Relaxed structures: R-3m RbNdO2(10-14) on Pm-3m SrTiO3(110)

3 cells of RbNdO2(10-14) on 4 of SrTiO3(110), with [20-2-1] along [001]; the film is strained by +1.2% and +0.7% in the plane and −0.5% along its normal. The learned potential PET-MAD placed the film on the substrate, for up to three pairs of terminations. DFT then relaxed up to 6 Å on each side of the interface, with the rest of the substrate held and the rest of the film rigid, and the same atoms of each slab alone.

The interface (21 Nd, 126 O, 21 Rb, 28 Sr and 28 Ti atoms), relaxed in r2SCAN+rVV10:
224
Lattice="7.804 0 0 0 11.0365 0 0 0 51.2" pbc="T T F"
O 1.954 4.438 6.81
O 5.856 4.438 6.81
O 1.954 9.956 6.81
O 5.856 9.956 6.81
O 0.002 2.602 7.716
O 3.904 2.602 7.716
O 0.002 8.12 7.716
O 3.904 8.12 7.716
Ti 1.952 3.034 7.839
Ti 5.854 3.034 7.839
Ti 1.952 8.552 7.839
Ti 5.854 8.552 7.839
Sr 0.002 0.075 7.892
Sr 3.904 0.075 7.892
Sr 0.002 5.593 7.892
Sr 3.904 5.593 7.892
O 1.952 1.203 9.129
O 5.854 1.203 9.129
O 1.952 6.721 9.129
O 5.854 6.721 9.129
O 1.951 3.964 9.389
O 5.853 3.964 9.389
O 1.951 9.482 9.389
O 5.853 9.482 9.389
Ti 1.953 0.065 10.616
Ti 5.855 0.065 10.616
O 0 5.502 10.624
O 3.902 5.502 10.624
Ti 1.953 5.583 10.616
Ti 5.855 5.583 10.616
O 0 11.02 10.624
O 3.902 11.02 10.624
Sr 0.001 2.793 10.662
Sr 3.903 2.793 10.662
Sr 0.001 8.312 10.662
Sr 3.903 8.312 10.662
O 1.951 1.38 12.009
O 5.853 1.38 12.009
O 1.951 4.139 12.009
O 5.853 4.139 12.009
O 1.951 6.898 12.009
O 5.853 6.898 12.009
O 1.951 9.657 12.009
O 5.853 9.657 12.009
Sr 0 0 13.388
Sr 3.902 0 13.388
O 0 2.759 13.388
Ti 1.951 2.759 13.388
O 3.902 2.759 13.388
Ti 5.853 2.759 13.388
Sr 0 5.518 13.388
Sr 3.902 5.518 13.388
O 0 8.277 13.388
Ti 1.951 8.277 13.388
O 3.902 8.277 13.388
Ti 5.853 8.277 13.388
O 1.951 1.38 14.768
O 5.853 1.38 14.768
O 1.951 4.139 14.768
O 5.853 4.139 14.768
O 1.951 6.898 14.768
O 5.853 6.898 14.768
O 1.951 9.657 14.768
O 5.853 9.657 14.768
O 0 0 16.148
Ti 1.951 0 16.148
O 3.902 0 16.148
Ti 5.853 0 16.148
Sr 0 2.759 16.148
Sr 3.902 2.759 16.148
O 0 5.518 16.148
Ti 1.951 5.518 16.148
O 3.902 5.518 16.148
Ti 5.853 5.518 16.148
Sr 0 8.277 16.148
Sr 3.902 8.277 16.148
O 1.951 1.38 17.527
O 5.853 1.38 17.527
O 1.951 4.139 17.527
O 5.853 4.139 17.527
O 1.951 6.898 17.527
O 5.853 6.898 17.527
O 1.951 9.657 17.527
O 5.853 9.657 17.527
Sr 0 0 18.907
Sr 3.902 0 18.907
O 0 2.759 18.907
Ti 1.951 2.759 18.907
O 3.902 2.759 18.907
Ti 5.853 2.759 18.907
Sr 0 5.518 18.907
Sr 3.902 5.518 18.907
O 0 8.277 18.907
Ti 1.951 8.277 18.907
O 3.902 8.277 18.907
Ti 5.853 8.277 18.907
O 1.923 4.161 20.214
O 5.886 4.175 20.188
O 1.901 9.685 20.234
O 5.901 9.689 20.219
O 1.968 1.409 20.378
O 5.833 1.414 20.378
O 1.972 6.945 20.371
O 5.836 6.946 20.367
Sr 0 2.77 21.513
Sr 3.901 2.784 21.605
O 3.902 5.425 21.578
Sr 7.797 8.266 21.569
O 3.895 10.905 21.572
O 0.004 0.033 21.721
Ti 1.973 0.01 21.682
Ti 5.806 0.019 21.697
O 0.009 5.566 21.674
Ti 1.975 5.567 21.704
Ti 5.819 5.566 21.702
Sr 3.895 8.25 21.663
O 1.85 3.892 22.825
O 5.952 3.876 22.753
O 5.909 9.371 22.839
O 1.88 9.383 22.873
O 2.086 1.05 23.282
O 5.71 1.054 23.264
O 2.046 6.604 23.263
O 5.775 6.599 23.25
Ti 5.869 2.904 24.245
O 7.781 2.419 24.312
Ti 1.923 2.822 24.251
O 3.915 2.77 24.333
Sr 0.028 5.458 24.329
Sr 7.796 10.988 24.316
Ti 1.949 8.437 24.392
Ti 5.826 8.425 24.365
O 0.008 7.961 24.538
O 3.891 8.103 24.565
Sr 3.896 0.168 24.971
Sr 3.861 5.342 25.085
O 6.002 4.232 25.425
O 1.772 4.046 25.547
O 1.867 9.819 25.536
O 5.928 9.799 25.471
O 3.454 1.279 27.172
O 3.647 5.201 27.561
Rb 6.164 6.981 27.809
Rb 6.087 3.239 27.909
Nd 2.088 3.287 27.875
Nd 2.071 10.521 27.991
O 3.629 8.808 28.133
Rb 6.016 10.527 28.051
O 0.546 1.445 28.239
Nd 2.206 6.989 28.2
O 0.585 5.133 28.287
O 0.549 8.704 28.328
O 2.056 3.258 30.272
O 2.042 6.914 30.445
O 1.991 10.647 30.373
Nd 0.453 1.434 30.601
Rb 4.352 1.431 30.581
Nd 0.422 5.08 30.621
Rb 4.386 5.116 30.557
Nd 0.409 8.796 30.663
Rb 4.333 8.809 30.719
O 6.661 3.263 30.871
O 6.679 6.933 30.874
O 6.674 10.631 30.887
O 0.334 1.389 33.038
O 0.334 5.068 33.038
O 0.334 8.746 33.038
Rb 2.625 3.3 33.283
Nd 6.531 3.295 33.28
Rb 2.625 6.979 33.283
Nd 6.531 6.973 33.28
Rb 2.625 10.658 33.283
Nd 6.531 10.652 33.28
O 4.916 1.524 33.524
O 4.916 5.203 33.524
O 4.916 8.882 33.524
O 6.423 3.228 35.672
O 6.423 6.907 35.672
O 6.423 10.586 35.672
Rb 0.911 1.461 35.917
Nd 4.817 1.455 35.914
Rb 0.911 5.14 35.917
Nd 4.817 5.134 35.914
Rb 0.911 8.819 35.917
Nd 4.817 8.813 35.914
O 3.202 3.363 36.157
O 3.202 7.042 36.157
O 3.202 10.721 36.157
O 4.709 1.389 38.306
O 4.709 5.068 38.306
O 4.709 8.746 38.306
Nd 3.102 3.295 38.548
Nd 3.102 6.973 38.548
Nd 3.102 10.652 38.548
Rb 7 3.3 38.551
Rb 7 6.979 38.551
Rb 7 10.658 38.551
O 1.487 1.524 38.792
O 1.487 5.203 38.792
O 1.487 8.882 38.792
O 2.932 3.317 41.008
O 2.932 6.995 41.008
O 2.932 10.674 41.008
Rb 5.196 1.479 41.235
Rb 5.196 5.158 41.235
Rb 5.196 8.837 41.235
Nd 1.367 1.479 41.286
Nd 1.367 5.158 41.286
Nd 1.367 8.837 41.286
O 7.537 3.322 41.515
O 7.537 7.001 41.515
O 7.537 10.679 41.515
O 1.136 1.479 43.663
O 1.136 5.158 43.663
O 1.136 8.837 43.663
Nd 7.27 3.322 43.85
Nd 7.27 7.001 43.85
Nd 7.27 10.68 43.85
O 5.802 1.479 43.968
O 5.802 5.158 43.968
O 5.802 8.837 43.968
Rb 3.437 3.318 44.171
Rb 3.437 6.997 44.171
Rb 3.437 10.676 44.171

The strained slab of R-3m RbNdO2(10-14) alone (21 Nd, 42 O and 21 Rb atoms), relaxed in r2SCAN+rVV10:
84
Lattice="7.804 0 0 0 11.0365 0 0 0 30.24" pbc="T T F"
Rb 6.043 2.644 6.99
Rb 6.042 6.322 6.988
Rb 6.042 10.002 6.992
O 3.635 0.803 7.179
O 3.635 4.482 7.179
O 3.635 8.161 7.179
Nd 2.186 2.643 7.353
Nd 2.186 6.322 7.353
Nd 2.185 10.001 7.352
O 0.545 0.802 7.466
O 0.545 4.481 7.466
O 0.545 8.16 7.466
O 1.952 2.643 9.609
O 1.952 6.322 9.609
O 1.952 10.001 9.609
Nd 0.334 0.804 9.823
Nd 0.334 4.483 9.822
Nd 0.334 8.162 9.822
Rb 4.311 0.809 9.873
Rb 4.311 4.489 9.873
Rb 4.312 8.167 9.872
O 6.606 2.643 10.077
O 6.606 6.321 10.077
O 6.606 10 10.077
O 0.26 0.762 12.246
O 0.26 4.441 12.246
O 0.26 8.119 12.246
Rb 2.551 2.673 12.491
Nd 6.458 2.667 12.489
Nd 6.458 6.346 12.489
Rb 2.551 6.352 12.491
Rb 2.551 10.031 12.491
Nd 6.458 10.025 12.489
O 4.843 0.897 12.732
O 4.843 4.576 12.732
O 4.843 8.255 12.732
O 6.35 2.601 14.88
O 6.35 6.28 14.88
O 6.35 9.959 14.88
Rb 0.837 0.834 15.125
Nd 4.743 0.828 15.123
Rb 0.837 4.513 15.125
Nd 4.743 4.507 15.123
Rb 0.837 8.191 15.125
Nd 4.743 8.186 15.123
O 3.128 2.736 15.366
O 3.128 6.415 15.366
O 3.128 10.094 15.366
O 4.635 0.762 17.514
O 4.635 4.441 17.514
O 4.635 8.119 17.514
Nd 3.029 2.667 17.757
Rb 6.926 2.673 17.759
Nd 3.029 6.346 17.757
Rb 6.926 6.352 17.759
Nd 3.029 10.025 17.757
Rb 6.926 10.031 17.759
O 1.414 0.897 18
O 1.414 4.576 18
O 1.414 8.255 18
O 2.858 2.69 20.216
O 2.858 6.368 20.216
O 2.858 10.047 20.216
Rb 5.122 0.852 20.443
Rb 5.122 4.531 20.443
Rb 5.122 8.21 20.443
Nd 1.293 0.852 20.494
Nd 1.293 4.531 20.494
Nd 1.293 8.21 20.494
O 7.464 2.695 20.723
O 7.464 6.373 20.723
O 7.464 10.052 20.723
O 1.063 0.852 22.872
O 1.063 4.531 22.872
O 1.063 8.21 22.872
Nd 7.196 2.695 23.058
Nd 7.196 6.374 23.058
Nd 7.196 10.052 23.058
O 5.729 0.852 23.176
O 5.729 4.531 23.176
O 5.729 8.21 23.176
Rb 3.363 2.691 23.379
Rb 3.363 6.37 23.379
Rb 3.363 10.049 23.379
